Relaxed structures: P42/nmc ZrO2(001) on R-3c InBO3(10-14)

6 cells of ZrO2(001) on 2 of InBO3(10-14), with [110] along [1-210]; the film is strained by −0.4% and −4.8% in the plane and +1.6% along its normal. The learned potential PET-MAD placed the film on the substrate, for up to three pairs of terminations. DFT then relaxed up to 6 Å on each side of the interface, with the rest of the substrate held and the rest of the film rigid, and the same atoms of each slab alone.

The interface (28 B, 28 In, 168 O and 42 Zr atoms), relaxed in r2SCAN+rVV10:
266
Lattice="4.8395 0 0 0 15.195 0 0 0 51.2" pbc="T T F"
O 3.188 1.444 6.659
O 1.648 5.245 6.658
O 3.188 9.042 6.659
O 1.648 12.843 6.658
B 2.482 2.333 7.38
O 1.082 2.351 7.354
B 2.356 6.133 7.38
O 3.754 6.149 7.353
O 1.082 9.948 7.354
B 2.482 9.931 7.38
B 2.356 13.73 7.38
O 3.754 13.747 7.353
In 4.783 0.48 7.545
In 0.053 4.28 7.543
In 4.783 8.078 7.545
In 0.053 11.877 7.543
O 3.124 3.273 8.216
O 1.713 7.07 8.219
O 3.124 10.871 8.216
O 1.713 14.668 8.219
O 4.143 0.775 9.561
O 0.694 4.572 9.56
O 4.143 8.372 9.561
O 0.694 12.169 9.56
B 0.001 1.67 10.333
O 1.375 1.676 10.291
In 2.441 3.561 10.292
O 3.464 5.474 10.291
B 4.838 5.469 10.332
In 2.396 7.36 10.292
B 0.001 9.268 10.333
O 1.375 9.274 10.291
In 2.442 11.159 10.292
O 3.464 13.071 10.291
B 4.838 13.066 10.332
In 2.396 14.957 10.292
O 4.157 2.56 11.122
O 0.68 6.361 11.12
O 4.157 10.157 11.122
O 0.68 13.958 11.12
O 3.109 0.087 12.336
O 1.731 3.886 12.336
O 3.109 7.685 12.336
O 1.731 11.483 12.336
O 1.042 0.965 13.144
B 2.42 0.965 13.144
In 0 2.864 13.144
B 2.42 4.764 13.144
O 3.798 4.764 13.144
In 0 6.663 13.144
O 1.042 8.562 13.144
B 2.42 8.562 13.144
In 0 10.462 13.144
B 2.42 12.361 13.144
O 3.798 12.361 13.144
In 0 14.261 13.144
O 3.109 1.843 13.953
O 1.731 5.641 13.953
O 3.109 9.44 13.953
O 1.731 13.239 13.953
O 0.689 3.17 15.175
O 4.151 6.969 15.175
O 0.689 10.767 15.175
O 4.151 14.566 15.175
B 0 0.249 15.984
O 1.378 0.249 15.984
In 2.42 2.148 15.984
B 0 4.048 15.984
O 3.462 4.048 15.984
In 2.42 5.947 15.984
B 0 7.846 15.984
O 1.378 7.846 15.984
In 2.42 9.746 15.984
B 0 11.645 15.984
O 3.462 11.645 15.984
In 2.42 13.544 15.984
O 4.151 1.127 16.792
O 0.689 4.925 16.792
O 4.151 8.724 16.792
O 0.689 12.523 16.792
O 1.731 2.454 18.015
O 3.109 6.253 18.015
O 1.731 10.051 18.015
O 3.109 13.85 18.015
In 0 1.432 18.823
B 2.42 3.332 18.823
O 3.798 3.332 18.823
In 0 5.231 18.823
O 1.042 7.13 18.823
B 2.42 7.13 18.823
In 0 9.03 18.823
B 2.42 10.929 18.823
O 3.798 10.929 18.823
In 0 12.828 18.823
O 1.042 14.728 18.823
B 2.42 14.728 18.823
O 3.109 0.41 19.632
O 1.731 4.209 19.632
O 3.109 8.008 19.632
O 1.731 11.807 19.632
O 4.152 5.507 20.838
O 0.678 9.339 20.819
O 0.679 1.764 20.894
O 4.135 13.14 20.873
B 0.002 6.394 21.634
In 2.434 8.3 21.579
O 3.441 10.218 21.576
B 4.816 10.212 21.624
In 2.388 0.742 21.717
O 3.46 2.629 21.746
B 4.839 2.638 21.711
In 2.434 4.531 21.698
O 1.378 6.381 21.663
In 2.384 12.1 21.672
O 1.356 14.042 21.679
B 4.816 14.024 21.673
O 4.157 7.282 22.411
O 0.691 3.529 22.508
O 0.645 11.068 22.463
O 4.117 14.91 22.478
O 1.677 8.59 23.488
O 3.175 4.978 23.743
O 2.976 12.269 23.742
O 1.673 1.119 23.843
B 2.368 9.44 24.304
O 3.735 9.404 24.252
In 0.092 7.62 24.413
O 0.862 13.193 24.366
In 0.012 3.888 24.527
In 4.747 11.263 24.527
B 2.238 13.186 24.467
In 4.748 15.153 24.515
B 2.552 5.84 24.64
B 2.387 1.98 24.657
O 3.773 1.96 24.668
O 1.171 5.748 24.766
O 2.896 14.148 25.184
O 1.679 10.132 25.258
O 1.747 2.98 25.406
O 3.265 6.775 25.37
O 4.134 4.466 26.478
O 0.901 7.861 26.486
O 3.99 10.593 26.529
O 4.753 14.98 26.619
O 1.619 12.678 26.919
O 2.36 1.202 27.096
Zr 2.608 8.991 27.051
Zr 2.695 3.401 27.383
Zr 0.093 6.223 27.449
Zr 2.838 14.214 27.356
Zr 0.365 11.496 27.848
Zr 0.494 1.1 27.964
O 1.629 4.965 28.07
O 3.437 7.504 28.158
O 4.18 2.681 28.54
O 1.644 9.925 28.463
O 3.827 12.846 28.63
O 1.614 14.857 28.959
O 4.067 5.182 29.196
O 1.025 7.274 29.201
O 4.076 10.148 29.244
O 4.055 0.128 29.279
O 1.667 2.511 29.273
O 1.265 12.278 29.559
Zr 2.629 6.35 29.998
Zr 0.256 3.769 30.25
Zr 0.306 8.805 30.298
Zr 2.796 11.283 30.291
Zr 0.284 13.841 30.346
Zr 2.695 1.145 30.408
O 1.645 4.987 31.135
O 3.771 7.56 31.172
O 3.959 2.448 31.308
O 1.56 10.045 31.325
O 3.85 12.587 31.387
O 1.455 15.163 31.452
O 1.515 2.476 31.902
O 4.064 4.904 31.917
O 1.397 7.582 31.886
O 3.97 10.024 31.889
O 3.898 15.126 31.874
O 1.423 12.671 31.969
Zr 0.287 1.205 32.942
Zr 2.707 3.738 32.942
Zr 0.287 6.27 32.942
Zr 2.707 8.803 32.942
Zr 0.287 11.335 32.942
Zr 2.707 13.868 32.942
O 3.916 2.471 34
O 1.497 5.004 34
O 3.916 7.536 34
O 1.497 10.069 34
O 3.916 12.601 34
O 1.497 15.134 34
O 1.497 2.471 34.527
O 3.916 5.004 34.527
O 1.497 7.536 34.527
O 3.916 10.069 34.527
O 1.497 12.601 34.527
O 3.916 15.134 34.527
Zr 2.707 1.205 35.585
Zr 0.287 3.738 35.585
Zr 2.707 6.27 35.585
Zr 0.287 8.803 35.585
Zr 2.707 11.335 35.585
Zr 0.287 13.868 35.585
O 3.916 2.471 36.643
O 1.497 5.004 36.643
O 3.916 7.536 36.643
O 1.497 10.069 36.643
O 3.916 12.601 36.643
O 1.497 15.134 36.643
O 1.497 2.471 37.17
O 3.916 5.004 37.17
O 1.497 7.536 37.17
O 3.916 10.069 37.17
O 1.497 12.601 37.17
O 3.916 15.134 37.17
Zr 0.287 1.205 38.228
Zr 2.707 3.738 38.228
Zr 0.287 6.27 38.228
Zr 2.707 8.803 38.228
Zr 0.287 11.335 38.228
Zr 2.707 13.868 38.228
O 3.921 2.477 39.263
O 1.502 5.009 39.263
O 3.921 7.542 39.263
O 1.502 10.074 39.263
O 3.921 12.607 39.263
O 1.502 15.139 39.263
O 1.502 2.475 39.853
O 3.921 5.008 39.853
O 1.502 7.54 39.853
O 3.921 10.072 39.853
O 1.502 12.605 39.853
O 3.921 15.137 39.853
Zr 2.704 1.204 40.885
Zr 0.284 3.736 40.885
Zr 2.704 6.269 40.885
Zr 0.284 8.801 40.885
Zr 2.704 11.334 40.885
Zr 0.284 13.866 40.885
O 3.924 2.462 41.891
O 1.504 4.994 41.891
O 3.924 7.527 41.891
O 1.504 10.059 41.891
O 3.924 12.592 41.891
O 1.504 15.124 41.891
O 1.505 2.46 42.59
O 3.925 4.993 42.59
O 1.505 7.525 42.59
O 3.925 10.058 42.59
O 1.505 12.59 42.59
O 3.925 15.123 42.59
Zr 0.294 1.195 43.57
Zr 2.713 3.727 43.57
Zr 0.294 6.26 43.57
Zr 2.713 8.792 43.57
Zr 0.294 11.325 43.57
Zr 2.713 13.857 43.57
O 3.925 2.464 44.557
O 1.506 4.997 44.557
O 3.925 7.529 44.557
O 1.506 10.062 44.557
O 3.925 12.594 44.557
O 1.506 15.127 44.557

The strained slab of P42/nmc ZrO2(001) alone (84 O and 42 Zr atoms), relaxed in r2SCAN+rVV10:
126
Lattice="4.8395 0 0 0 15.195 0 0 0 32" pbc="T T F"
O 1.506 2.479 7.033
O 3.926 5.011 7.033
O 1.506 7.544 7.033
O 3.926 10.076 7.033
O 1.506 12.609 7.033
O 3.926 15.141 7.033
Zr 0.297 1.212 8.012
Zr 2.717 3.744 8.012
Zr 0.297 6.277 8.012
Zr 2.717 8.809 8.012
Zr 0.297 11.342 8.012
Zr 2.717 13.874 8.012
O 3.927 2.478 8.992
O 1.507 5.01 8.992
O 3.927 7.543 8.992
O 1.507 10.075 8.992
O 3.927 12.607 8.992
O 1.507 15.14 8.992
O 1.507 2.477 9.692
O 3.927 5.01 9.692
O 1.507 7.542 9.692
O 3.927 10.075 9.692
O 1.507 12.607 9.692
O 3.927 15.14 9.692
Zr 2.715 1.209 10.7
Zr 0.295 3.741 10.7
Zr 2.715 6.274 10.7
Zr 0.295 8.806 10.7
Zr 2.715 11.339 10.7
Zr 0.295 13.871 10.7
O 3.925 2.475 11.732
O 1.505 5.008 11.732
O 3.925 7.54 11.732
O 1.505 10.073 11.732
O 3.925 12.605 11.732
O 1.505 15.138 11.732
O 1.505 2.475 12.318
O 3.925 5.008 12.318
O 1.505 7.54 12.318
O 3.925 10.073 12.318
O 1.505 12.605 12.318
O 3.925 15.138 12.318
Zr 0.295 1.21 13.357
Zr 2.714 3.742 13.357
Zr 0.295 6.275 13.357
Zr 2.714 8.807 13.357
Zr 0.295 11.34 13.357
Zr 2.714 13.872 13.357
O 3.924 2.476 14.415
O 1.504 5.008 14.415
O 3.924 7.541 14.415
O 1.504 10.073 14.415
O 3.924 12.606 14.415
O 1.504 15.138 14.415
O 1.504 2.476 14.942
O 3.924 5.008 14.942
O 1.504 7.541 14.942
O 3.924 10.073 14.942
O 1.504 12.606 14.942
O 3.924 15.138 14.942
Zr 2.714 1.21 16
Zr 0.295 3.742 16
Zr 2.714 6.275 16
Zr 0.295 8.807 16
Zr 2.714 11.34 16
Zr 0.295 13.872 16
O 3.924 2.476 17.058
O 1.504 5.008 17.058
O 3.924 7.541 17.058
O 1.504 10.073 17.058
O 3.924 12.606 17.058
O 1.504 15.138 17.058
O 1.504 2.476 17.585
O 3.924 5.008 17.585
O 1.504 7.541 17.585
O 3.924 10.073 17.585
O 1.504 12.606 17.585
O 3.924 15.138 17.585
Zr 0.295 1.21 18.643
Zr 2.714 3.742 18.643
Zr 0.295 6.275 18.643
Zr 2.714 8.807 18.643
Zr 0.295 11.34 18.643
Zr 2.714 13.872 18.643
O 3.929 2.481 19.678
O 1.51 5.014 19.678
O 3.929 7.546 19.678
O 1.51 10.079 19.678
O 3.929 12.611 19.678
O 1.51 15.144 19.678
O 1.509 2.48 20.268
O 3.929 5.012 20.268
O 1.509 7.545 20.268
O 3.929 10.077 20.268
O 1.509 12.61 20.268
O 3.929 15.142 20.268
Zr 2.712 1.208 21.301
Zr 0.292 3.741 21.301
Zr 2.712 6.273 21.301
Zr 0.292 8.806 21.301
Zr 2.712 11.338 21.301
Zr 0.292 13.871 21.301
O 3.932 2.466 22.306
O 1.512 4.999 22.306
O 3.932 7.531 22.306
O 1.512 10.064 22.306
O 3.932 12.596 22.306
O 1.512 15.129 22.306
O 1.513 2.465 23.006
O 3.933 4.997 23.006
O 1.513 7.53 23.006
O 3.933 10.062 23.006
O 1.513 12.595 23.006
O 3.933 15.127 23.006
Zr 0.301 1.199 23.985
Zr 2.721 3.732 23.985
Zr 0.301 6.264 23.985
Zr 2.721 8.797 23.985
Zr 0.301 11.329 23.985
Zr 2.721 13.862 23.985
O 3.933 2.469 24.972
O 1.514 5.001 24.972
O 3.933 7.534 24.972
O 1.514 10.066 24.972
O 3.933 12.599 24.972
O 1.514 15.131 24.972
